Relaxed point defects in Ge2Y7Na3S8 (P1)

Each is one defect in a periodic cell, named by the atoms that it adds and removes. Nearby atoms may have rearranged, and its site needn't be the most stable one. Unless it was free, the lattice is the bulk crystal's, which may come from another functional.

S in place of one Na atom (Ge6Na8S25Y21, charge -1), relaxed in r2SCAN:
60
Lattice="-3.4826 -2.9168 9.6096 -8.1879 -6.8634 0.0182 4.5626 -13.7062 0.021" pbc="T T T"
Ge -1.152 -7.105 0.27
Y -1.219 -16.223 0.446
Y -7.069 -9.351 0.474
Y 0.016 -9.446 0.46
S -5.958 -11.89 0.998
S 1.064 -11.937 0.985
S -4.76 -5.065 0.984
Na 2.233 -14.607 1.42
Na -4.738 -14.529 1.476
Na -3.635 -7.686 1.557
S -3.553 -17.073 2.045
S -2.324 -10.243 2.048
S -1.117 -3.46 1.996
Y -1.187 -12.787 2.409
Y -6.983 -5.912 2.38
Y 0.087 -5.902 2.534
S -0.125 -15.409 2.873
S 1.097 -8.556 2.888
S -5.919 -8.537 2.884
Y -4.689 -10.995 3.337
Y -3.494 -4.195 3.292
Y -5.904 -17.89 3.365
S -4.685 -20.335 3.889
S -3.437 -13.495 3.914
S -2.203 -6.64 3.949
Y -2.382 -16.121 4.335
Y -8.222 -9.268 4.271
Y -1.17 -9.261 4.337
Ge 0.008 -11.756 4.821
Ge -6.903 -11.712 4.847
Ge -5.776 -4.914 4.79
Na 1.129 -14.352 5.318
Na -5.833 -14.339 5.351
Na -4.685 -7.497 5.463
S -2.304 -3.199 5.714
S -4.71 -16.904 5.763
S -3.463 -10.075 5.758
Y -3.494 -19.444 6.247
Y -2.27 -12.584 6.239
Y -9.164 -12.548 6.257
S -7.349 -8.297 6.547
S -1.363 -15.142 6.716
S -8.361 -15.153 6.753
Y -4.627 -3.954 7.228
Y -7.062 -17.616 7.269
Y -5.808 -10.672 7.318
S -3.144 -6.251 7.628
S -5.779 -20.116 7.726
S -4.537 -13.282 7.711
Y -3.59 -15.865 8.228
Y -9.377 -8.976 8.23
Y -2.49 -8.932 8.25
S -5.117 -8.348 8.546
S -2.478 -18.358 8.559
S -8.183 -11.478 8.616
S -1.253 -11.508 8.584
Na -6.997 -14.035 9.135
Na -0.018 -14.027 9.114
Ge -5.854 -16.649 9.628
Ge -11.649 -9.788 9.605

S in place of one Y atom (Ge6Na9S25Y20, charge +1), loosely relaxed in r2SCAN:
60
Lattice="-3.4826 -2.9168 9.6096 -8.1879 -6.8634 0.0182 4.5626 -13.7062 0.021" pbc="T T T"
Y -6.763 -9.401 0.293
Y -1.233 -16.257 0.418
Y 0.017 -9.34 0.37
S -5.844 -11.903 0.888
S 1.161 -11.894 0.923
S -4.604 -4.995 0.942
Ge 2.607 -14.737 0.992
Na -3.45 -7.637 1.287
Na -4.656 -14.532 1.382
S -0.993 -3.199 1.834
S -3.454 -17.148 1.937
S -2.236 -10.223 1.954
Y -1.156 -12.758 2.304
Y -6.724 -5.878 2.279
Y 0.125 -5.925 2.278
S -5.802 -8.508 2.7
S -0.263 -15.483 2.761
S 1.181 -8.521 2.783
Y -4.606 -11.003 3.242
Y -3.432 -4.186 3.223
Y -5.81 -17.788 3.29
Na 1.587 -14.148 3.623
S -4.276 -20.221 3.814
S -3.371 -13.492 3.842
S -2.114 -6.636 3.776
Y -1.077 -9.264 4.246
Y -2.368 -16.107 4.297
Y -8.011 -9.216 4.305
Ge 0.146 -11.831 4.728
Ge -6.886 -11.729 4.695
Ge -5.68 -4.894 4.715
Na -4.526 -7.498 5.188
Na -5.775 -14.322 5.269
S -2.243 -3.167 5.511
S -4.593 -16.901 5.723
S -3.378 -10.071 5.658
Y -0.974 -5.653 6.113
Y -3.368 -19.533 6.233
Na 1.148 -14.487 6.163
Y -2.187 -12.573 6.161
S -6.898 -8.25 6.546
S -8.268 -15.139 6.612
S -1.302 -15.203 6.722
Y -4.507 -3.979 6.999
Y -6.919 -17.62 7.183
Y -5.819 -10.715 7.166
S -4.444 -13.258 7.622
S -3.24 -6.377 7.612
S -5.6 -19.976 7.706
Y -2.283 -9.002 8.109
Y -3.544 -15.795 8.203
S -8.13 -11.614 8.48
S -1.154 -11.524 8.491
S -2.178 -18.316 8.605
Na -6.903 -14.033 9.01
Na -5.808 -7.308 8.969
Na 0.037 -14.025 9.148
Ge -5.778 -16.624 9.548
Ge -4.535 -9.784 9.512
S -3.468 -3.089 9.518

S in place of one Y atom (Ge6Na9S25Y20, charge +3), loosely relaxed in r2SCAN:
60
Lattice="-3.4826 -2.9168 9.6096 -8.1879 -6.8634 0.0182 4.5626 -13.7062 0.021" pbc="T T T"
Ge -2.223 -13.778 0.102
Y -1.118 -16.474 0.417
Y -7.006 -9.347 0.471
Y -0.311 -9.798 0.641
S -4.571 -5.147 0.948
S 1.033 -12.074 1.023
S -5.904 -11.864 0.976
Na -3.505 -7.773 1.419
Na -4.935 -14.608 1.514
Na 2.283 -14.588 1.467
S -3.472 -17.066 1.945
S -1.073 -3.451 1.948
S -2.426 -10.393 2.086
Y -6.891 -5.958 2.393
Y 0.093 -5.961 2.38
Y -1.151 -12.793 2.676
S -0.118 -15.4 2.815
S -5.871 -8.543 2.849
S 1.015 -8.668 2.854
Y -3.435 -4.171 3.307
Y -5.83 -17.902 3.396
Y -4.754 -11.039 3.36
S -2.223 -6.639 3.749
S -4.586 -20.365 3.888
S -3.416 -13.503 3.926
Y -2.354 -16.139 4.296
Y -8.131 -9.257 4.276
Y -1.234 -9.187 4.343
Ge -6.984 -11.796 4.766
Ge -5.703 -4.913 4.779
Ge 0.045 -11.747 4.994
Na -5.882 -14.479 5.297
Na -4.628 -7.507 5.274
Na 1.235 -14.322 5.357
S -4.564 -16.942 5.72
S -3.513 -10.047 5.714
S -2.268 -3.152 5.696
Y -1.124 -5.644 6.136
Y -3.467 -19.446 6.237
Y -2.413 -12.538 6.342
S -8.362 -14.94 6.494
S -1.298 -15.075 6.713
S -7.031 -8.364 6.681
Y -5.86 -10.847 7.124
Y -4.577 -3.902 7.178
S -5.594 -20.24 7.737
S -4.656 -13.512 7.708
S -3.33 -6.369 7.685
Y -3.407 -15.916 8.058
Y -2.111 -8.749 8.098
Y -9.28 -9.024 8.163
S -7.409 -17.093 8.55
S -8.173 -11.545 8.539
S -2.414 -18.403 8.583
S -2.18 -11.266 8.816
Na -7.128 -14.095 8.964
Na 0.122 -13.896 9.011
Na -5.676 -7.245 9.015
Ge -4.315 -10.047 9.454
Ge -11.592 -9.766 9.58

S in place of one Y atom (Ge6Na9S25Y20, charge -1, atomic moments summing to 1.2 μB), loosely relaxed in r2SCAN:
60
Lattice="-3.4826 -2.9168 9.6096 -8.1879 -6.8634 0.0182 4.5626 -13.7062 0.021" pbc="T T T"
Y -6.836 -9.302 0.345
Y -1.23 -16.286 0.436
Y -0.033 -9.352 0.437
Ge 4.057 -13.779 0.453
S -5.907 -11.872 0.954
S 1.091 -11.902 0.992
S -4.695 -5.016 1.074
Na -3.522 -7.64 1.348
Na -4.703 -14.527 1.463
Na 1.937 -14.683 1.708
S -3.509 -17.135 2.034
S -2.288 -10.231 2.017
S -1.072 -3.355 1.958
Y -1.172 -12.777 2.401
Y 0.054 -5.894 2.352
Y -6.82 -5.863 2.485
S -5.869 -8.514 2.796
S 1.129 -8.542 2.835
S -0.209 -15.41 2.926
Y -4.662 -11.003 3.305
Y -3.449 -4.194 3.281
Y -5.885 -17.887 3.359
S -4.594 -20.337 3.94
S -3.41 -13.495 3.918
S -2.177 -6.675 3.867
Y -8.141 -9.267 4.34
Y -1.128 -9.257 4.304
Y -2.387 -16.118 4.368
Ge -6.912 -11.756 4.767
Ge 0.049 -11.77 4.796
Ge -5.738 -4.892 4.846
Na -5.817 -14.346 5.326
Na -4.614 -7.509 5.291
Na 1.241 -14.364 5.419
S -2.273 -3.296 5.519
S -3.444 -10.065 5.731
S -4.653 -16.903 5.773
Y -2.221 -12.565 6.231
Y -0.996 -5.68 6.194
Y -3.466 -19.541 6.329
S -6.993 -8.288 6.605
S -8.317 -15.16 6.687
S -1.28 -15.157 6.75
Y -4.49 -3.895 7.145
Y -6.974 -17.624 7.243
Y -5.865 -10.744 7.231
S -5.765 -20.013 7.712
S -4.459 -13.298 7.686
S -3.286 -6.378 7.691
Y -2.349 -8.981 8.191
Y -3.539 -15.869 8.26
S -2.388 -18.384 8.601
S -8.033 -11.796 8.557
S -1.216 -11.494 8.568
S -10.522 -9.696 8.654
Na 0.077 -13.939 9.043
Na -6.904 -14.141 9.103
Na -5.848 -7.247 9.074
Ge -5.792 -16.667 9.631
Ge -4.594 -9.787 9.576

S in place of one Y atom (Ge6Na9S25Y20, charge -3), relaxed in r2SCAN:
60
Lattice="-3.4826 -2.9168 9.6096 -8.1879 -6.8634 0.0182 4.5626 -13.7062 0.021" pbc="T T T"
Y -1.243 -16.302 0.435
Ge 4.164 -13.771 0.397
Y -0.032 -9.345 0.446
Y -6.913 -9.211 0.353
S -5.908 -11.871 0.973
S 1.047 -11.885 1.005
S -4.733 -5.027 1.051
Na -3.537 -7.635 1.336
Na -4.698 -14.508 1.478
Na 2.033 -14.703 1.613
S -2.29 -10.228 2.03
S -1.093 -3.407 1.951
S -3.521 -17.063 2.061
Y -1.171 -12.778 2.406
Y -6.906 -5.895 2.442
Y 0.045 -5.883 2.352
S -5.831 -8.522 2.82
S 1.13 -8.543 2.847
S -0.17 -15.389 2.895
Y -5.873 -17.899 3.34
Y -4.688 -10.99 3.309
Y -3.487 -4.215 3.275
S -3.411 -13.477 3.922
S -2.171 -6.672 3.899
S -4.634 -20.338 3.954
Y -8.152 -9.26 4.302
Y -1.131 -9.243 4.315
Y -2.344 -16.14 4.37
Ge -6.933 -11.759 4.772
Ge 0.05 -11.758 4.802
Ge -5.744 -4.888 4.858
Na -5.813 -14.333 5.335
Na -4.617 -7.497 5.289
Na 1.238 -14.365 5.425
S -2.271 -3.262 5.422
S -3.436 -10.058 5.746
S -4.655 -16.893 5.774
Y -2.217 -12.571 6.226
Y -3.46 -19.541 6.312
Y -1.048 -5.588 6.268
S -6.999 -8.299 6.592
S -8.319 -15.147 6.687
S -1.283 -15.126 6.742
Y -6.978 -17.619 7.247
Y -5.871 -10.753 7.23
Y -4.461 -3.856 7.317
S -5.786 -20.007 7.713
S -4.447 -13.305 7.696
S -3.31 -6.436 7.701
Y -2.341 -8.961 8.214
Y -3.514 -15.876 8.266
S -10.395 -9.819 8.486
S -2.452 -18.411 8.599
S -7.951 -11.841 8.569
S -1.214 -11.506 8.581
Na -6.911 -14.164 9.122
Na 0.086 -14.021 9.085
Na -5.852 -7.245 9.068
Ge -5.79 -16.66 9.629
Ge -4.601 -9.791 9.576

S in place of one Y atom (Ge6Na9S25Y20, charge +2, atomic moments summing to 0.6 μB), loosely relaxed in r2SCAN:
60
Lattice="-3.4826 -2.9168 9.6096 -8.1879 -6.8634 0.0182 4.5626 -13.7062 0.021" pbc="T T T"
Ge -2.209 -13.736 0.075
Y -1.174 -16.438 0.415
Y -7.014 -9.334 0.457
Y -0.322 -9.785 0.636
S -4.583 -5.126 0.944
S 1.032 -12.05 1.031
S -5.897 -11.861 0.989
Na -3.509 -7.766 1.415
Na -4.911 -14.617 1.524
Na 2.298 -14.575 1.455
S -3.475 -17.069 1.981
S -1.077 -3.46 1.95
S -2.421 -10.395 2.083
Y -6.902 -5.954 2.38
Y 0.091 -5.956 2.373
Y -1.143 -12.829 2.674
S -0.106 -15.407 2.817
S 1.023 -8.651 2.846
S -5.87 -8.546 2.848
Y -3.452 -4.165 3.302
Y -5.843 -17.896 3.398
Y -4.748 -11.034 3.361
S -2.225 -6.632 3.747
S -4.597 -20.364 3.897
S -3.419 -13.512 3.928
Y -2.34 -16.154 4.317
Y -8.133 -9.252 4.276
Y -1.226 -9.187 4.336
Ge -6.981 -11.789 4.758
Ge -5.698 -4.919 4.787
Ge 0.03 -11.733 4.961
Na -5.879 -14.471 5.297
Na -4.629 -7.509 5.275
Na 1.218 -14.311 5.362
S -4.57 -16.936 5.724
S -3.503 -10.046 5.713
S -2.266 -3.148 5.686
Y -1.124 -5.641 6.132
Y -3.456 -19.439 6.236
Y -2.396 -12.547 6.325
S -8.353 -14.932 6.48
S -1.29 -15.077 6.725
S -7.031 -8.368 6.684
Y -5.859 -10.851 7.121
Y -4.562 -3.901 7.2
S -5.591 -20.241 7.722
S -4.65 -13.482 7.693
S -3.32 -6.397 7.679
Y -3.423 -15.907 8.061
Y -2.065 -8.765 8.113
Y -9.297 -9.028 8.177
S -8.162 -11.56 8.535
S -2.428 -18.394 8.589
S -7.433 -17.203 8.599
S -2.206 -11.268 8.809
Na -7.113 -14.138 8.949
Na 0.129 -13.918 9.036
Na -5.685 -7.234 9.014
Ge -4.319 -10.034 9.443
Ge -11.588 -9.777 9.584

S in place of one Y atom (Ge6Na9S25Y20, charge -2, atomic moments summing to 0.6 μB), loosely relaxed in r2SCAN:
60
Lattice="-3.4826 -2.9168 9.6096 -8.1879 -6.8634 0.0182 4.5626 -13.7062 0.021" pbc="T T T"
Y -6.925 -9.261 0.311
Y -1.237 -16.29 0.441
Ge 4.131 -13.712 0.429
Y -0.031 -9.352 0.436
S -5.919 -11.872 0.956
S 1.072 -11.899 0.99
S -4.712 -5.02 1.063
Na -3.539 -7.645 1.342
Na -4.699 -14.508 1.48
Na 1.999 -14.702 1.639
S -2.29 -10.23 2.026
S -1.088 -3.391 1.965
S -3.506 -17.055 2.071
Y -1.167 -12.777 2.398
Y 0.048 -5.893 2.358
Y -6.864 -5.846 2.467
S 1.129 -8.554 2.838
S -5.888 -8.515 2.781
S -0.178 -15.392 2.911
Y -5.866 -17.905 3.339
Y -4.682 -10.997 3.297
Y -3.466 -4.198 3.277
S -4.61 -20.354 3.942
S -3.403 -13.486 3.924
S -2.182 -6.678 3.881
Y -8.154 -9.273 4.338
Y -1.131 -9.25 4.311
Y -2.354 -16.126 4.381
Ge -6.919 -11.759 4.77
Ge 0.055 -11.765 4.794
Ge -5.734 -4.878 4.864
Na -5.813 -14.341 5.322
Na -4.628 -7.505 5.268
Na 1.238 -14.367 5.426
S -2.283 -3.286 5.49
S -3.447 -10.063 5.731
S -4.653 -16.897 5.774
Y -2.212 -12.566 6.23
Y -1.018 -5.648 6.222
Y -3.464 -19.542 6.316
S -6.995 -8.295 6.599
S -8.315 -15.156 6.688
S -1.267 -15.145 6.772
Y -6.976 -17.623 7.241
Y -5.872 -10.752 7.236
Y -4.461 -3.906 7.259
S -5.77 -20.009 7.714
S -4.454 -13.301 7.684
S -3.303 -6.434 7.672
Y -2.347 -8.984 8.197
Y -3.534 -15.871 8.258
S -2.426 -18.397 8.593
S -8.006 -11.824 8.558
S -1.213 -11.5 8.579
S -10.422 -9.755 8.586
Na -6.909 -14.149 9.115
Na 0.1 -13.952 9.087
Na -5.855 -7.251 9.076
Ge -5.795 -16.662 9.628
Ge -4.599 -9.794 9.581

Ge in place of one S atom (Ge7Na9S23Y21, charge -2), loosely relaxed in r2SCAN:
60
Lattice="-3.4826 -2.9168 9.6096 -8.1879 -6.8634 0.0182 4.5626 -13.7062 0.021" pbc="T T T"
Ge -8.13 -6.908 0.031
Y -1.251 -16.241 0.472
Y -7.031 -9.372 0.482
Y -0.051 -9.384 0.46
S -5.913 -11.929 0.989
S 1.056 -11.921 0.988
S -4.709 -5.048 0.964
Na -4.729 -14.555 1.488
Na 2.263 -14.572 1.501
Na -3.525 -7.688 1.47
S -3.54 -17.096 2.038
S -2.318 -10.258 2.034
S -1.086 -3.416 1.966
Y -1.194 -12.793 2.391
Y -6.925 -5.935 2.39
Y 0.041 -5.932 2.397
S -0.162 -15.387 2.848
S -5.874 -8.566 2.877
S 1.096 -8.571 2.862
Y -4.717 -11.023 3.343
Y -5.896 -17.914 3.354
Y -3.439 -4.155 3.372
S -4.629 -20.329 3.904
S -3.422 -13.516 3.915
S -2.203 -6.71 3.871
Y -2.36 -16.146 4.339
Y -1.166 -9.268 4.339
Y -8.206 -9.284 4.357
Ge -6.934 -11.799 4.815
Ge 0.008 -11.779 4.803
Ge -5.773 -4.92 4.801
Na -5.839 -14.37 5.326
Na 1.135 -14.348 5.319
Na -4.622 -7.499 5.319
Ge -2.299 -3.188 5.747
S -4.692 -16.927 5.775
S -3.478 -10.074 5.761
Y -3.456 -19.47 6.237
Y -2.265 -12.604 6.232
Y -1.099 -5.675 6.227
S -8.33 -15.181 6.727
S -1.4 -15.15 6.733
S -7.065 -8.29 6.72
Y -7.035 -17.651 7.249
Y -5.832 -10.803 7.238
Y -4.587 -3.949 7.231
S -5.745 -20.106 7.729
S -4.537 -13.3 7.71
S -3.319 -6.496 7.731
Y -3.588 -15.871 8.248
Y -9.351 -9.039 8.17
Y -2.36 -9.009 8.232
S -2.458 -18.394 8.593
S -8.177 -11.58 8.618
S -1.236 -11.561 8.585
Na -6.997 -14.066 9.122
Na -0.003 -14.081 9.104
Na -5.784 -7.217 9.119
Ge -5.859 -16.66 9.608
Ge -4.626 -9.829 9.606

Ge in place of one S atom (Ge7Na9S23Y21, charge -1, atomic moments summing to 0.6 μB), relaxed in r2SCAN:
60
Lattice="-3.4826 -2.9168 9.6096 -8.1879 -6.8634 0.0182 4.5626 -13.7062 0.021" pbc="T T T"
Y -1.262 -16.238 0.477
Y -7.01 -9.392 0.472
Y -0.053 -9.384 0.463
S -5.922 -11.93 1.001
S 1.053 -11.916 0.986
S -4.7 -5.044 0.969
Na -4.733 -14.556 1.488
Na 2.243 -14.551 1.484
Na -3.523 -7.695 1.47
S -3.533 -17.096 2.039
S -2.33 -10.26 2.039
S -1.091 -3.382 1.97
Y -1.192 -12.791 2.395
Y -6.923 -5.923 2.38
Y 0.019 -5.931 2.397
S -0.157 -15.392 2.851
S -5.879 -8.554 2.866
S 1.089 -8.562 2.866
Y -4.715 -11.021 3.347
Y -3.439 -4.167 3.342
Y -5.901 -17.892 3.351
S -4.604 -20.317 3.883
S -3.44 -13.508 3.92
S -2.212 -6.71 3.879
Y -2.361 -16.128 4.34
Y -1.17 -9.273 4.334
Y -8.184 -9.241 4.333
Ge -6.978 -11.771 4.825
Ge 0.014 -11.779 4.805
Ge -5.756 -4.918 4.796
Na -5.855 -14.365 5.333
Na 1.155 -14.349 5.305
Na -4.621 -7.509 5.314
S -4.689 -16.924 5.77
S -3.481 -10.084 5.763
Ge -2.26 -3.21 5.763
Y -3.471 -19.459 6.241
Y -2.261 -12.607 6.237
Y -1.101 -5.739 6.251
S -8.335 -15.197 6.735
S -1.387 -15.164 6.735
S -7.066 -8.28 6.715
Y -5.828 -10.798 7.248
Y -4.636 -3.992 7.243
Y -7.028 -17.661 7.253
S -5.728 -20.122 7.725
S -4.538 -13.297 7.709
S -3.329 -6.504 7.74
Y -3.591 -15.866 8.245
Y -9.3 -9.028 8.194
Y -2.363 -9.026 8.237
S -2.452 -18.397 8.593
S -8.181 -11.584 8.62
S -1.235 -11.563 8.587
Na -6.992 -14.073 9.129
Na -0.006 -14.071 9.099
Na -5.784 -7.222 9.12
Ge -5.856 -16.662 9.611
Ge -11.601 -9.813 9.592
Ge -4.632 -9.829 9.609

Ge in place of one Na atom (Ge7Na8S24Y21, charge +1), loosely relaxed in r2SCAN:
60
Lattice="-3.4826 -2.9168 9.6096 -8.1879 -6.8634 0.0182 4.5626 -13.7062 0.021" pbc="T T T"
Y -1.271 -16.226 0.514
Y -6.991 -9.453 0.474
Y -0.049 -9.362 0.466
S -5.908 -11.933 0.992
S 1.066 -11.899 0.962
S -4.735 -5.075 0.975
Ge 2.609 -14.53 1.179
Na -4.725 -14.568 1.478
Na -3.506 -7.702 1.481
S -3.536 -17.129 2.048
S -2.313 -10.263 2.028
S -1.095 -3.32 1.99
Y -1.151 -12.81 2.408
Y 0.038 -5.954 2.375
Y -6.942 -5.928 2.46
S -0.186 -15.453 2.921
S -5.891 -8.562 2.863
S 1.095 -8.555 2.868
Y -5.912 -17.893 3.348
Y -4.669 -11.044 3.34
Y -3.51 -4.16 3.332
S -4.603 -20.36 3.916
S -3.427 -13.515 3.916
S -2.214 -6.632 3.888
Y -8.128 -9.273 4.347
Y -1.162 -9.278 4.318
Y -2.411 -16.118 4.353
Ge -6.961 -11.772 4.802
Ge 0.026 -11.772 4.82
Ge -5.758 -4.93 4.812
Na -5.843 -14.37 5.331
Na 1.139 -14.375 5.287
Na -4.62 -7.52 5.305
S -4.693 -16.949 5.784
S -3.476 -10.075 5.761
S -2.268 -3.211 5.758
Y -2.255 -12.603 6.238
Y -1.049 -5.744 6.215
Y -3.482 -19.46 6.26
S -8.332 -15.167 6.725
S -1.345 -15.17 6.731
S -7.126 -8.308 6.734
Y -5.812 -10.808 7.235
Y -4.648 -3.954 7.179
Y -7.032 -17.647 7.263
S -5.725 -20.172 7.741
S -4.532 -13.29 7.711
S -3.323 -6.429 7.7
Y -3.584 -15.848 8.239
Y -9.32 -9.006 8.222
Y -2.363 -9.01 8.22
S -2.375 -18.37 8.622
S -8.244 -11.525 8.595
S -1.237 -11.532 8.574
Na -6.986 -14.067 9.123
Na -0.034 -14.017 9.117
Na -5.785 -7.226 9.095
Ge -5.834 -16.671 9.618
Ge -11.642 -9.811 9.613
Ge -4.638 -9.809 9.593

Ge in place of one Y atom (Ge7Na9S24Y20, charge +1), relaxed in r2SCAN:
60
Lattice="-3.4826 -2.9168 9.6096 -8.1879 -6.8634 0.0182 4.5626 -13.7062 0.021" pbc="T T T"
Y -1.243 -16.324 0.404
Y -7.028 -9.388 0.465
Y -0.09 -9.403 0.51
S 0.985 -11.962 1.016
S -5.914 -11.918 0.989
S -4.689 -5.069 0.959
Na 2.269 -14.543 1.446
Na -4.781 -14.554 1.517
Na -3.517 -7.708 1.455
S -3.513 -17.103 2.002
S -1.113 -3.391 2.007
S -2.264 -10.329 2.092
Y -1.268 -12.892 2.283
Y -6.926 -5.95 2.377
Y 0.041 -5.924 2.384
S -0.131 -15.37 2.791
S -5.875 -8.563 2.863
S 1.083 -8.57 2.877
Y -3.463 -4.182 3.307
Y -5.824 -17.858 3.368
Y -4.716 -11.029 3.352
S -4.629 -20.353 3.899
S -3.358 -13.482 3.908
S -2.23 -6.638 3.872
Y -2.332 -16.14 4.311
Y -8.136 -9.279 4.32
Y -1.166 -9.175 4.396
Ge -6.958 -11.777 4.816
Ge -5.722 -4.924 4.781
Ge 0.157 -11.651 5.075
Na 1.163 -14.366 5.285
Na -4.636 -7.518 5.318
Na -5.907 -14.424 5.382
S -4.566 -16.896 5.692
S -2.277 -3.19 5.721
S -3.473 -10.078 5.759
Y -3.46 -19.436 6.207
Y -1.078 -5.715 6.219
Y -2.284 -12.583 6.283
S -8.405 -15.06 6.72
S -1.323 -15.141 6.712
S -7.123 -8.308 6.703
Y -5.817 -10.795 7.235
Y -4.593 -3.948 7.212
Ge -7.172 -17.985 7.503
S -5.744 -20.191 7.708
S -4.527 -13.321 7.717
S -3.348 -6.427 7.701
Y -3.556 -15.889 8.109
Y -9.339 -9.044 8.214
Y -2.348 -8.988 8.217
S -2.464 -18.391 8.566
S -8.208 -11.542 8.579
S -1.227 -11.549 8.615
Na -7.051 -14.051 9.071
Na -0.034 -14.107 9.125
Na -5.769 -7.214 9.086
Ge -5.995 -16.731 9.411
Ge -11.603 -9.825 9.596
Ge -4.616 -9.828 9.599

Ge in place of one Y atom (Ge7Na9S24Y20, charge -1), relaxed in r2SCAN:
60
Lattice="-3.4826 -2.9168 9.6096 -8.1879 -6.8634 0.0182 4.5626 -13.7062 0.021" pbc="T T T"
Ge -8.155 -6.903 0.021
Y -1.25 -16.253 0.438
Y -6.987 -9.407 0.452
Y -0.053 -9.365 0.452
S -5.921 -11.947 0.999
S 1.072 -11.902 0.981
S -4.729 -5.047 1.044
Na -3.539 -7.67 1.445
Na -4.721 -14.56 1.483
Na 2.231 -14.555 1.5
S -3.529 -17.103 2.045
S -2.323 -10.246 2.032
S -1.109 -3.381 2.009
Y -1.166 -12.788 2.399
Y -6.907 -5.914 2.401
Y 0.024 -5.928 2.386
S -5.891 -8.57 2.848
S -0.123 -15.395 2.877
S 1.091 -8.56 2.862
Y -4.698 -11.031 3.338
Y -3.494 -4.174 3.321
Y -5.893 -17.893 3.359
S -4.628 -20.362 3.916
S -3.42 -13.5 3.913
S -2.208 -6.674 3.89
Y -2.369 -16.126 4.339
Y -1.162 -9.273 4.326
Y -8.147 -9.274 4.372
Ge -6.96 -11.779 4.816
Ge 0.027 -11.77 4.81
Ge -5.766 -4.904 4.812
Na -5.834 -14.363 5.329
Na -4.609 -7.505 5.271
Na 1.198 -14.369 5.389
S -2.302 -3.284 5.671
S -4.671 -16.915 5.766
S -3.472 -10.082 5.757
Y -2.249 -12.592 6.235
Y -1.061 -5.715 6.218
Y -3.471 -19.527 6.286
S -6.946 -8.257 6.578
S -8.34 -15.162 6.72
S -1.342 -15.158 6.727
Y -5.864 -10.73 7.236
Y -4.593 -3.947 7.176
Y -7.005 -17.639 7.257
S -5.768 -20.047 7.72
S -4.525 -13.285 7.704
S -3.321 -6.439 7.695
Y -3.574 -15.863 8.243
Y -2.372 -9.008 8.223
Ge -9.568 -9.255 8.51
S -2.413 -18.383 8.594
S -8.24 -11.606 8.618
S -1.238 -11.531 8.58
Na -6.986 -14.076 9.128
Na 0.027 -14.03 9.099
Na -5.852 -7.243 9.075
Ge -5.83 -16.65 9.628
Ge -4.637 -9.801 9.6

Na in place of one S atom (Ge6Na10S23Y21, charge +1), relaxed in r2SCAN:
60
Lattice="-3.4826 -2.9168 9.6096 -8.1879 -6.8634 0.0182 4.5626 -13.7062 0.021" pbc="T T T"
Y -1.312 -16.259 0.485
Y -7.044 -9.393 0.453
Y -0.091 -9.356 0.461
S -5.94 -11.928 0.959
S 1.023 -11.902 0.973
S -4.751 -5.069 1.008
Na -3.55 -7.715 1.388
Na -4.752 -14.563 1.467
Na 2.233 -14.508 1.488
S -3.564 -17.122 2.05
S -2.351 -10.251 2.026
S -1.1 -3.354 2.132
Y 0.025 -5.898 2.349
Y -1.203 -12.799 2.398
Y -6.992 -5.957 2.386
S -5.918 -8.594 2.834
S 1.057 -8.542 2.837
S -0.154 -15.441 2.892
Y -5.943 -17.886 3.331
Y -4.715 -11.067 3.326
Y -3.521 -4.176 3.377
S -2.16 -6.63 3.836
S -4.682 -20.374 3.919
S -3.446 -13.537 3.913
Y -2.394 -16.15 4.34
Y -1.172 -9.288 4.312
Y -8.159 -9.222 4.369
Ge -6.987 -11.765 4.811
Ge -0.01 -11.777 4.811
Na -4.399 -7.514 4.79
Ge -5.805 -5.016 4.851
Na -5.878 -14.381 5.288
Na 1.116 -14.38 5.334
S -3.532 -10.069 5.74
S -4.733 -16.911 5.753
S -2.29 -3.222 5.759
Y -3.633 -19.355 6.234
Y -2.27 -12.625 6.23
Y -1.071 -5.744 6.208
S -8.356 -15.176 6.713
S -1.374 -15.19 6.722
Na -5.801 -7.79 7.082
Y -5.813 -11.04 7.248
Y -4.633 -3.966 7.231
Y -7.069 -17.655 7.261
S -5.782 -20.176 7.732
S -4.529 -13.369 7.72
S -3.366 -6.465 7.677
Y -9.353 -9.03 8.221
Y -2.385 -9.021 8.192
Y -3.582 -15.904 8.259
S -2.466 -18.477 8.587
S -8.247 -11.582 8.567
S -1.274 -11.544 8.573
Na -7.034 -14.109 9.135
Na -0.045 -14.071 9.115
Ge -4.713 -9.768 9.521
Ge -5.858 -16.684 9.615
Ge -11.614 -9.825 9.584
Na -5.833 -7.049 9.613

Na in place of one S atom (Ge6Na10S23Y21, charge +3), relaxed in r2SCAN:
60
Lattice="-3.4826 -2.9168 9.6096 -8.1879 -6.8634 0.0182 4.5626 -13.7062 0.021" pbc="T T T"
Y -1.311 -16.269 0.506
Y -7.015 -9.43 0.455
Y -0.057 -9.358 0.481
S -5.92 -11.931 0.976
S 1.044 -11.888 0.988
S -4.769 -5.103 1.025
Na -3.541 -7.721 1.389
Na -4.724 -14.571 1.483
Na 2.196 -14.501 1.506
S -2.328 -10.244 2.027
S -3.545 -17.131 2.067
S -1.111 -3.381 2.07
Y -1.179 -12.802 2.411
Y -7.008 -5.957 2.43
Y 0.059 -5.912 2.358
S -5.944 -8.602 2.836
S 1.062 -8.5 2.848
S -0.138 -15.471 2.911
Y -5.938 -17.854 3.327
Y -4.662 -11.048 3.335
Y -3.524 -4.202 3.382
S -2.118 -6.607 3.841
S -3.432 -13.529 3.925
S -4.675 -20.371 3.96
Y -8.24 -9.242 4.237
Y -2.383 -16.122 4.346
Y -1.16 -9.288 4.325
Na -4.344 -7.542 4.676
Ge 0.02 -11.765 4.817
Ge -6.98 -11.672 4.839
Ge -5.811 -5.062 4.892
Na -5.86 -14.334 5.305
Na 1.106 -14.38 5.357
S -4.73 -16.85 5.762
S -3.525 -10.056 5.757
S -2.267 -3.207 5.773
Y -3.689 -19.221 6.245
Y -2.233 -12.623 6.236
Y -1.066 -5.724 6.227
S -8.324 -15.16 6.715
S -1.354 -15.197 6.731
Na -5.61 -7.748 7.016
Y -7.078 -17.634 7.278
Y -5.769 -11.108 7.284
Y -4.652 -3.973 7.252
S -5.709 -20.228 7.73
S -4.497 -13.376 7.738
S -3.324 -6.453 7.684
Y -2.344 -9.012 8.181
Y -3.56 -15.898 8.285
Y -9.407 -9.08 8.287
S -2.452 -18.487 8.589
S -8.23 -11.558 8.584
S -1.261 -11.534 8.586
Na -0.033 -14.058 9.122
Na -7.02 -14.122 9.154
Ge -4.728 -9.747 9.499
Ge -5.84 -16.692 9.626
Ge -11.634 -9.834 9.617
Na -5.899 -7.067 9.607
